Relaxed surfaces of SSb2Po2 (R-3m)

Miller indices refer to the conventional cell with roughly a = 4.2 Å, c = 30.2 Å. A slab's termination, or an adsorbate's site, needn't be the most stable one. Unless it was free, the lattice is the bulk crystal's, which may come from another functional.

A (0001) slab (4 Po, 2 S and 4 Sb atoms), relaxed in r2SCAN+D4:
10
Lattice="4.2328 0 0 -2.1164 3.6657 0 0 0 31.29" pbc="T T F"
Po 0 0 7.175
Sb 2.116 1.222 8.987
S 0 2.444 10.61
Sb 0 0 12.229
Po 2.116 1.222 14.052
Po 0 2.444 17.238
Sb 0 0 19.061
S 2.116 1.222 20.68
Sb 0 2.444 22.303
Po 0 0 24.115
